Relaxed structures: amorphous Ta72Zr20Ti8 oxide

A learned potential made each cell by melting and quenching, and DFT then relaxed it at 0 K.

A cell of the glass, with its volume free (O71Ta22Ti2Zr6), relaxed in r2SCAN+rVV10:
101
Lattice="11.1189 0 0 0 11.1189 0 0 0 11.1189" pbc="T T T"
O 5.193 7.444 0.12
O 3.383 9.224 0.122
O 1.431 2.68 0.198
Ta 1.516 9.803 0.232
O 10.801 6.599 0.31
Zr 7.375 6.771 0.277
O 4.247 4.954 0.372
O 7.758 0.527 0.58
O 5.116 1.38 0.816
Ta 6.826 2.233 0.812
Ta 2.385 4.451 0.778
O 8.026 8.752 0.821
Ta 8.995 10.306 0.846
O 0.339 0.094 0.939
O 8.434 5.227 1.042
Ta 4.673 10.693 0.961
O 2.762 0.111 1.24
O 2.438 6.5 1.233
Ta 10.002 3.896 1.537
O 0.925 8.7 1.604
Ta 1.431 1.494 1.744
O 0.664 4.768 1.701
Ta 4.363 6.706 1.809
O 5.946 3.597 1.902
O 8.31 2.81 1.953
O 6.317 6.263 2.05
Ti 0.551 6.905 2.009
O 2.951 2.893 2.087
O 10.8 2.231 2.32
O 5.651 10.17 2.382
O 9.48 10.819 2.62
O 9.777 7.508 2.657
Zr 7.492 4.711 2.94
O 3.898 5.205 2.914
O 4.349 8.02 3.073
O 9.558 4.682 3.219
Ta 4.473 3.442 3.372
O 1.278 0.707 3.542
O 5.442 1.713 3.587
O 0.988 6.541 3.653
Ta 10.262 0.829 3.99
O 7.474 8.935 4.08
Ta 8.849 7.666 4.217
Zr 5.468 9.314 4.287
O 7.69 6.187 4.431
O 3.815 10.653 4.396
O 5.968 4.289 4.452
O 3.487 2.735 4.776
O 10.973 2.386 4.984
O 1.749 8.682 4.957
O 10.832 10.578 5.042
O 8.666 1.022 5.088
Ta 4.635 1.147 5.22
Zr 1.787 10.561 5.214
O 2.842 6.08 5.382
O 8.406 3.869 5.483
Ta 1.015 6.968 5.546
O 10.248 7.698 5.467
O 6.159 10.992 5.582
O 4.679 8.329 5.93
Ta 10.206 3.724 5.995
O 0.127 5.25 5.951
Ta 6.86 4.933 6.173
O 3.061 0.696 6.454
Ta 7.923 0.103 6.593
O 5.301 2.211 6.627
O 5.186 5.671 6.742
Ta 3.746 6.948 6.741
O 8.011 9.368 6.667
O 7.931 6.314 6.936
O 1.871 7.366 7.251
O 1.207 10.46 7.292
O 9.658 0.052 7.672
O 10.325 3.161 7.734
O 6.968 3.822 7.653
O 7.105 0.954 8.018
Zr 8.072 7.894 8.013
O 10.19 8.429 8.147
Ta 2.668 0.598 8.33
O 1.692 2.175 8.496
Ta 5.817 2.457 8.456
O 3.632 9.836 8.593
Ta 10.914 10.156 8.566
O 11.083 5.521 8.781
O 4.034 6.967 8.832
O 6.341 8.428 8.774
O 4.602 3.914 8.898
O 4.323 1.264 8.982
Zr 0.429 3.558 9.39
Ta 4.684 8.735 9.631
Ta 10.747 7.068 9.669
O 1.335 11.002 9.697
Ti 4.799 5.445 9.769
O 8.81 7.154 9.816
O 6.544 5.684 9.906
O 0.903 8.566 9.933
O 1.998 4.769 10.124
O 6.817 2.75 10.187
O 9.882 10.182 10.29
O 5.646 10.143 10.592
O 10.103 3.498 10.776

A cell of the glass, with its volume free (O73Ta22Ti3Zr6), relaxed in r2SCAN+rVV10:
104
Lattice="11.3535 0 0 0 11.3535 0 0 0 11.3535" pbc="T T T"
O 10.017 5.112 0.02
O 3.725 3.724 0.33
Ti 2.912 5.283 0.313
O 3.079 9.649 0.432
Ta 11.259 3.464 0.522
O 6.699 7.687 0.64
O 3.284 1.05 0.808
Ta 4.941 2.384 0.842
O 6.776 1.621 0.937
Ta 9.617 6.889 1.083
O 0.183 7.088 1.096
Ta 7.276 9.414 1.111
O 6.348 4.005 1.188
O 0.995 2.168 1.271
O 9.458 2.875 1.269
Ta 6.008 6.122 1.649
O 8.992 8.558 1.554
O 5.482 9.848 1.739
O 8.066 5.866 1.811
O 4.409 7.406 1.822
Ta 7.79 3.019 2.065
O 2.39 5.712 2.074
Ta 3.721 9.098 2.121
O 0.045 4.46 2.38
O 7.965 10.581 2.511
Ta 2.537 1.387 2.565
O 4.395 2.174 2.619
O 4.848 5.025 2.845
Ta 0.779 6.59 2.855
O 2.945 10.899 2.99
O 1.954 8.137 3.068
O 2.299 3.305 3.242
O 10.146 6.61 3.196
O 6.547 7.12 3.415
O 0.783 1.188 3.489
O 7.503 1.763 3.466
O 7.718 4.203 3.642
Ta 0.249 2.966 3.714
O 5.263 0.207 3.918
Ta 3.31 4.858 3.897
Ta 7.037 11.246 3.966
O 9.835 2.73 4.115
Zr 8.282 6.14 4.074
O 4.245 9.074 4.138
O 1.621 5.821 4.449
O 4.027 6.578 4.69
O 2.957 1.276 4.933
Ti 5.487 7.65 5.089
O 6.896 9.61 5.068
Ta 3.786 10.881 5.052
O 0.266 8.146 5.224
Zr 2.427 7.964 5.254
Zr 8.246 2.783 5.413
O 0.838 3.24 5.462
O 3.642 3.894 5.507
O 7.757 0.642 5.611
O 8.966 7.402 5.713
O 2.315 9.917 5.713
O 8.781 4.88 5.817
O 6.675 6.465 5.876
O 6.562 3.347 6.297
Ta 2.259 2.329 6.461
O 4.374 8.228 6.491
O 9.337 9.923 6.644
O 4.911 10.817 6.577
Ta 10.521 8.444 6.674
Ta 7.528 10.4 6.842
O 1.88 6.995 6.974
O 9.403 2.45 7.072
Ta 8.22 6.145 7.122
O 1.285 0.953 7.241
Zr 4.939 3.677 7.256
O 3.867 2.028 7.449
O 2.004 3.887 7.713
O 4.169 5.627 7.675
O 6.62 9.067 7.745
O 0.272 9.287 7.925
O 9.758 7.137 7.972
Ta 4.633 9.378 8.121
O 7.398 0.325 8.207
Ta 2.2 5.662 8.195
O 8.957 4.828 8.51
O 6.887 6.391 8.543
Ti 0.944 10.978 8.488
O 2.892 10.133 8.568
O 10.512 0.329 8.805
Ta 9.733 1.997 8.846
O 5.51 4.096 9.149
O 0.497 5.878 9.084
O 4.627 7.853 9.186
Ta 5.223 5.985 9.361
Ta 10.077 5.858 9.596
O 5.231 10.521 9.587
O 8.247 2.029 9.938
O 3.062 5.955 9.9
O 1.506 0.268 10.048
O 10.893 3.005 9.985
Zr 6.78 0.634 10.101
O 4.928 1.446 10.461
Zr 3.396 11.144 10.477
O 9.392 7.352 10.556
O 7.628 10.398 10.959
O 1.296 4.621 11.308
O 5.103 5.855 11.297

A cell of the glass, with its volume free (O71Ta22Ti2Zr6), relaxed in r2SCAN+rVV10:
101
Lattice="10.9807 0 0 0 10.9807 0 0 0 10.9807" pbc="T T T"
O 6.224 10.758 0.095
O 10.91 5.265 0.339
Ta 5.211 1.749 0.39
O 10.248 2.762 0.393
Ta 9.369 8.452 0.589
O 2.878 8.714 0.555
Ta 4.292 5.426 0.821
O 4.818 3.542 0.908
O 2.472 5.025 0.958
O 6.254 5.734 1.34
O 7.299 2.963 1.375
O 10.586 0.585 1.491
Ta 8.913 2.059 1.7
O 7.293 8.744 1.658
Ti 0.919 5.393 1.839
O 9.136 6.856 1.856
O 5.389 1.04 2.136
O 8.061 0.455 2.218
O 3.979 6.776 2.174
O 1.082 7.242 2.443
O 9.996 9.125 2.383
Ta 7.179 6.971 2.48
O 4.751 9.447 2.52
Ta 6.392 10.383 2.492
O 1.019 3.65 2.606
Zr 3.051 8.475 2.656
O 1.899 10.245 2.726
Ti 6.387 3.985 2.761
Ta 0.162 10.546 3.105
O 9.4 2.648 3.42
O 4.83 4.563 3.449
O 7.594 5.181 3.431
O 10.756 5.482 3.583
Ta 10.32 7.364 3.572
O 6.031 7.061 4.005
O 8.389 7.646 3.984
O 6.757 2.715 4.066
O 2.4 5.392 4.222
O 6.704 10.226 4.316
Ta 1.143 4.119 4.418
O 0.239 8.912 4.452
O 10.972 0.593 4.65
Zr 4.334 5.979 4.797
O 2.2 2.605 4.911
O 3.505 7.974 4.877
Ta 8.304 2.67 5.092
O 8.906 4.514 5.448
Zr 7.755 6.299 5.448
O 10.052 6.985 5.53
O 8.425 0.879 5.706
O 3.039 10.656 5.675
O 4.886 2.195 5.947
Ta 3.09 1.459 6.134
O 5.9 5.724 6.238
O 10.13 2.578 6.294
O 0.598 4.755 6.289
O 9.336 9.838 6.296
Zr 7.204 10.031 6.281
Ta 10.848 8.501 6.495
Ta 10.323 0.589 6.59
O 7.551 8.011 6.567
Ta 3.479 8.914 6.643
O 3.487 5.158 6.702
O 5.209 9.493 6.678
O 7.347 3.023 6.829
O 1.592 7.708 6.751
O 0.674 10.205 6.908
Ta 9.866 4.404 7.223
O 1.567 1.513 7.315
O 8.532 5.813 7.476
Ta 5.813 2.283 7.635
O 3.957 7.361 7.688
O 6.821 0.538 7.777
Zr 1.857 5.811 7.773
O 4.001 1.286 7.976
Ta 5.022 5.766 8.08
O 10.05 8.021 8.138
O 5.246 3.901 8.413
O 9.866 0.643 8.492
Ta 8.173 7.556 8.471
O 10.87 5.473 8.559
O 2.775 9.691 8.569
O 6.485 6.677 8.727
O 7.538 9.384 8.673
O 9.77 3.345 8.808
Zr 2.392 0.771 9.098
O 1.959 4.256 9.152
O 1.925 7.047 9.382
Ta 7.411 0.085 9.683
O 6.191 1.841 9.683
O 0.932 2.041 9.865
Ta 0.253 4.008 9.93
O 4.36 5.866 10.011
Ta 1.794 8.712 10.094
O 0.903 10.556 10.119
O 8.467 7.33 10.335
Ta 10.436 0.895 10.394
O 8.517 1.372 10.62
O 9.053 10.076 10.611
O 3.59 1.198 10.724
O 0.101 8.252 10.958

A cell of the glass, with its volume free (O73Ta22Ti3Zr6), relaxed in r2SCAN+rVV10:
104
Lattice="10.9914 0 0 0 10.9914 0 0 0 10.9914" pbc="T T T"
O 8.822 2.069 0.225
O 1.729 4.985 0.152
Ti 5.194 10.375 0.2
O 6.07 8.78 0.272
O 3.07 1.415 0.461
O 5.749 1.579 0.497
O 10.208 5.172 0.791
O 4.096 4.08 0.857
O 7.665 6.765 1.114
O 0.902 9.569 1.077
O 1.134 2.75 1.208
O 7.694 10.799 1.218
Zr 1.299 0.57 1.34
Ta 7.996 8.966 1.323
Ta 7.433 1.848 1.425
O 2.452 7.411 1.398
Ta 4.198 2.442 1.603
O 7.571 3.754 1.718
Ta 0.572 4.387 1.933
O 4.989 10.522 2.026
Zr 8.473 5.371 2.287
O 9.534 8.736 2.312
O 10.586 0.459 2.476
O 6.7 8.545 2.713
O 5.727 2.2 2.871
O 10.421 3.2 2.943
O 2.035 5.058 3.009
O 4.684 6.373 2.963
O 2.042 10.848 3.125
O 3.096 2.488 3.167
Ta 2.88 7.041 3.157
O 8.018 1.466 3.289
O 10.302 5.668 3.343
Zr 0.047 9.477 3.491
O 3.509 8.768 3.55
Ta 5.328 9.454 3.596
O 1.087 7.603 3.763
O 7.312 5.688 3.913
Ta 10.098 1.589 4.013
Ta 6.321 1.215 4.404
O 4.522 0.255 4.488
O 6.848 10.433 4.455
Ta 5.595 5.903 4.602
O 4.927 4.147 4.663
O 0.836 1.541 4.787
Zr 2.901 3.936 4.751
O 9.712 10.739 4.777
Ta 2.506 0.448 4.905
Ta 10.885 6.431 5.036
O 5.356 8.019 4.989
O 10.024 8.3 4.966
O 9.076 2.628 5.224
O 3.381 6.168 5.157
O 1.282 9.842 5.232
O 1.166 5.094 5.59
O 3.111 2.096 5.78
O 6.606 1.861 6.131
O 9.438 6.022 6.065
O 7.506 8.3 6.285
Ta 9.023 9.465 6.264
O 6.01 6.248 6.514
O 1.14 7.437 6.561
O 3.115 4.19 6.828
O 2.834 10.732 6.768
Ta 8.353 2.674 6.964
Ta 5.454 8.208 6.951
O 5.541 10.067 6.981
O 8.088 10.91 7.036
O 7.751 4.347 7.115
Ta 2.625 6.066 7.08
Ta 1.66 9.278 7.086
O 3.458 8.064 7.2
O 10.731 9.781 7.331
Zr 7.981 6.339 7.473
O 10.024 2.396 7.725
Ti 3.266 2.497 7.69
O 9.171 8.136 7.916
Ta 6.346 0.542 8.014
O 4.821 1.63 8.084
O 4.049 5.779 8.391
O 1.846 1.801 8.475
O 1.426 5.562 8.518
O 6.28 7.866 8.641
O 7.685 1.838 8.656
O 9.685 5.709 8.721
O 1.275 9.269 9.075
Ta 10.158 8.909 9.306
O 3.25 3.522 9.433
O 7.378 5.692 9.376
Zr 9.846 1.639 9.575
O 9.626 10.624 9.644
O 6.168 10.712 9.619
O 0.084 3.472 9.823
Ta 0.037 5.495 9.862
O 2.842 7.141 9.964
Ti 1.707 2.64 10.18
Ta 3.502 5.339 10.198
O 0.173 7.468 10.342
Ta 6.654 7.002 10.401
O 0.623 1.024 10.458
O 8.593 8.407 10.493
Ta 2.045 8.554 10.843
O 3.496 9.773 10.769
O 5.1 6.133 10.89

A cell of the glass, with its volume free (O71Ta22Ti2Zr6), relaxed in r2SCAN+rVV10:
101
Lattice="10.9782 0 0 0 10.9782 0 0 0 10.9782" pbc="T T T"
O 3.298 9.448 0.18
O 4.701 4.639 0.323
O 0.479 1.248 0.522
O 4.911 7.418 0.621
Ta 4.708 10.682 0.563
O 5.2 1.589 0.707
O 7.096 3.542 0.809
Zr 2.874 7.521 0.755
O 2.894 0.62 0.978
O 2.136 5.598 1.134
O 7.872 8.038 1.096
Ta 6.531 6.799 1.209
O 10.578 7.262 1.155
Ta 5.285 3.209 1.545
Ta 0.003 5.49 1.528
O 0.538 3.406 1.631
Ta 9.658 9.015 1.587
O 0.39 9.794 1.737
Ta 1.952 2.083 1.76
O 5.799 9.886 1.828
O 9.247 4.958 1.94
O 8.575 10.597 1.903
O 3.469 3.146 2.193
O 8.933 2.27 2.477
O 6.406 5.338 2.558
O 2.347 8.039 2.644
O 5.805 7.619 3.105
O 6.067 2.72 3.182
Zr 8.007 3.919 3.196
O 9.398 8.425 3.318
O 3.759 10.083 3.338
Ta 8.398 0.743 3.444
O 1.678 1.309 3.401
O 0.581 5.404 3.417
Ta 5.49 9.494 3.713
O 6.685 10.904 4.112
O 8.38 5.971 4.258
Ta 2.411 8.779 4.336
O 9.744 10.973 4.407
Ta 6.521 6.361 4.513
O 7.902 2.275 4.726
O 2.35 3.664 4.78
O 4.325 1.62 4.88
O 6.657 4.397 4.928
O 0.545 8.728 4.859
O 2.39 6.884 5.034
Ta 2.455 1.736 5.116
Ta 1.368 5.309 5.063
O 4.299 8.65 5.144
Zr 9.298 7.732 5.169
O 7.155 8.057 5.181
Ta 5.983 2.582 5.294
O 2.138 10.628 5.373
O 0.376 1.638 5.532
O 10.665 6.246 5.768
Zr 0.088 10.505 5.838
O 5.325 6.275 6.032
O 4.793 3.692 6.444
O 0.64 4.193 6.576
O 9.429 9.229 6.56
O 6.441 1.522 6.765
O 2.29 1.998 7.039
O 8.502 6.375 7.014
Zr 4.684 8.219 7.096
Ti 10.907 2.305 7.169
O 9.434 3.34 7.242
Ta 10.102 5.205 7.405
O 5.696 9.912 7.366
O 3.226 6.363 7.466
Ta 4.721 5.1 7.638
O 10.513 0.442 7.661
O 0.427 8.838 8.047
O 3.058 8.841 7.998
Ta 6.268 0.445 8.356
O 0.439 6.137 8.375
O 5.774 7.043 8.4
O 6.438 4.664 8.499
Ta 9.625 9.74 8.547
Ta 1.782 7.556 8.606
O 8.072 10.844 8.596
O 4.46 1.326 8.712
O 3.532 4.041 8.812
Ta 7.597 6.577 8.755
Ta 2.786 2.031 8.869
O 0.67 2.756 8.871
O 8.505 8.167 9.036
O 8.905 5.07 9.062
O 1.97 0.438 9.373
O 6.8 2.165 9.382
O 3.013 6.431 9.888
Ta 7.565 3.695 9.954
O 5.717 10.45 10.04
O 9.189 2.725 10.274
O 1.407 8.211 10.38
O 10.221 9.848 10.354
Ti 3.04 4.754 10.641
O 7.179 5.897 10.607
Ta 0.001 2.934 10.653
O 2.314 2.956 10.704
O 0.071 4.835 10.671
Zr 1.297 10.321 10.954

A cell of the glass, with its volume free (O68Ta20Ti3Zr6), relaxed in r2SCAN+rVV10:
97
Lattice="10.8496 0 0 0 10.8496 0 0 0 10.8496" pbc="T T T"
O 4.551 0.582 0.282
O 8.461 6.809 0.297
O 0.19 0.707 0.419
Zr 1.793 7.745 0.416
O 6.071 6.256 0.49
O 10.697 8.481 0.656
Zr 2.239 4.269 0.905
O 2.599 9.698 0.92
O 6.697 3.681 0.962
O 3.628 7.047 1.111
Ti 7.302 0.31 1.153
O 0.222 4.739 1.217
Ta 5.321 7.802 1.213
O 9.119 10.323 1.231
O 2.537 2.314 1.279
Ta 8.828 8.297 1.33
O 7.053 9.155 1.411
Ta 4.114 1.529 1.874
O 8.473 1.728 1.903
Ta 10.29 0.912 2.207
O 6.109 1.113 2.363
O 1.711 7.87 2.537
O 0.095 2.566 2.686
O 4.728 3.174 2.651
O 8.544 4.903 2.726
O 4.481 9.017 2.742
O 2.572 4.816 2.823
Zr 6.947 3.006 2.889
Ta 10.377 4.428 2.918
Ta 2.464 9.7 2.877
O 0.809 10.555 2.933
O 6.122 7.381 3.094
O 8.721 7.557 3.061
O 3.403 0.505 3.242
O 0.198 6.031 3.567
O 6.223 4.855 3.749
Ta 7.538 6.225 3.934
O 9.444 0.355 3.974
Zr 4.085 4.377 4.186
O 3.845 6.506 4.264
Ta 1.73 6.915 4.303
O 8.409 3.007 4.411
Ta 4.834 8.127 4.447
O 2.88 8.76 4.614
O 0.011 3.83 4.904
O 5.638 2.603 5.051
O 2.863 3.191 5.211
O 0.503 7.944 5.288
O 8.541 5.599 5.444
O 6.367 7.084 5.44
O 1.957 5.59 5.613
O 5.381 9.66 5.559
Ta 9.464 0.306 5.809
Ta 9.128 3.821 5.954
Ti 1.51 3.875 6.157
O 8.053 10.089 6.334
O 0.154 10.307 6.373
O 5.264 4.817 6.48
O 9.375 1.931 6.718
Ta 5.709 2.937 6.85
O 4.194 7.362 7.038
O 7.588 3.54 7.094
Ta 0.193 8.485 7.12
O 1.325 2.151 7.186
Ta 6.229 10.02 7.162
Ta 5.819 6.525 7.347
O 6.612 1.114 7.419
O 10.507 4.313 7.367
O 9.372 7.79 7.488
O 1.377 7.202 7.637
O 4.125 2.389 7.755
O 2.405 4.424 7.882
O 6.692 8.315 7.909
O 4.734 10.252 8.322
Zr 2.907 6.313 8.518
Ta 2.413 2.387 8.599
O 7.318 5.923 8.618
Zr 8.018 2.055 8.809
O 9.423 0.551 8.91
O 0.441 9.377 8.903
O 4.872 5.847 8.959
O 6.263 3.276 9.079
Ti 10.659 4.372 9.208
Ta 8.606 7.164 9.189
O 2.51 0.642 9.349
O 10.15 6.136 9.393
O 9.236 3.43 9.626
O 2.823 8.373 9.583
O 1.259 3.312 9.905
O 8.659 8.99 9.95
Ta 3.741 10.087 9.94
Ta 10.194 10.259 10.123
O 1.931 5.919 10.303
O 7.252 0.933 10.376
Ta 5.8 4.538 10.419
O 5.172 8.925 10.584
O 4.061 4.03 10.755
